Relaxed structures: Mn3AsCl2Br

Biaxial strain was applied to Mn3AsCl2Br in the (010) plane. Positive strain is tensile. Indices refer to the conventional cell of the ordered crystal (Pm). The atoms and the rest of the lattice relaxed, so that the only stress is the imposed one.

Mn3AsCl2Br (Pm), spin-polarized, relaxed in PBEsol (VASP):
{"group": "Pm", "cell": {"a": 6.7, "b": 3.865, "c": 7.39, "beta": 90.12}, "sites": [["As", "1a", 0.8513, 0, 0.7196], ["Br", "1b", 0.8904, 0.5, 0.2218], ["Cl", "1a", 0.3604, 0, 0.0263], ["Cl", "1b", 0.3571, 0.5, 0.5601], ["Mn", "1a", 0.0109, 0, 0.0181], ["Mn", "1a", 0.4838, 0, 0.7289], ["Mn", "1b", 0.9917, 0.5, 0.5622]]}

Mn3AsCl2Br (Pm), -0.5% biaxial strain in the (010) plane, spin-polarized, relaxed in PBEsol (VASP):
{"group": "Pm", "cell": {"a": 6.672, "b": 3.877, "c": 7.355, "beta": 90.24}, "sites": [["As", "1a", 0.8519, 0, 0.7188], ["Br", "1b", 0.8873, 0.5, 0.2205], ["Cl", "1a", 0.3621, 0, 0.0288], ["Cl", "1b", 0.3581, 0.5, 0.5591], ["Mn", "1a", 0.0114, 0, 0.0192], ["Mn", "1a", 0.483, 0, 0.7291], ["Mn", "1b", 0.9916, 0.5, 0.5616]]}

Mn3AsCl2Br (Pm), -1% biaxial strain in the (010) plane, spin-polarized, relaxed in PBEsol (VASP):
{"group": "Pm", "cell": {"a": 6.639, "b": 3.892, "c": 7.318, "beta": 90.24}, "sites": [["As", "1a", 0.8529, 0, 0.7178], ["Br", "1b", 0.8838, 0.5, 0.2196], ["Cl", "1a", 0.3634, 0, 0.0313], ["Cl", "1b", 0.36, 0.5, 0.5579], ["Mn", "1a", 0.011, 0, 0.0203], ["Mn", "1a", 0.4821, 0, 0.7291], ["Mn", "1b", 0.9921, 0.5, 0.5611]]}

Mn3AsCl2Br (Pm), -1.5% biaxial strain in the (010) plane, spin-polarized, relaxed in PBEsol (VASP):
{"group": "Pm", "cell": {"a": 6.605, "b": 3.907, "c": 7.281, "beta": 90.24}, "sites": [["As", "1a", 0.8538, 0, 0.7167], ["Br", "1b", 0.8805, 0.5, 0.2187], ["Cl", "1a", 0.3646, 0, 0.0338], ["Cl", "1b", 0.3619, 0.5, 0.5569], ["Mn", "1a", 0.0107, 0, 0.0214], ["Mn", "1a", 0.4812, 0, 0.7292], ["Mn", "1b", 0.9926, 0.5, 0.5605]]}

Mn3AsCl2Br (Pm), -1.5% biaxial strain in the (010) plane, other dimensions held, spin-polarized, relaxed in PBEsol (VASP):
{"group": "Pm", "cell": {"a": 6.605, "b": 3.864, "c": 7.281, "beta": 90.24}, "sites": [["As", "1a", 0.8538, 0, 0.7183], ["Br", "1b", 0.8766, 0.5, 0.2198], ["Cl", "1a", 0.3652, 0, 0.0344], ["Cl", "1b", 0.3626, 0.5, 0.5533], ["Mn", "1a", 0.0116, 0, 0.0221], ["Mn", "1a", 0.4815, 0, 0.7298], ["Mn", "1b", 0.9941, 0.5, 0.5593]]}
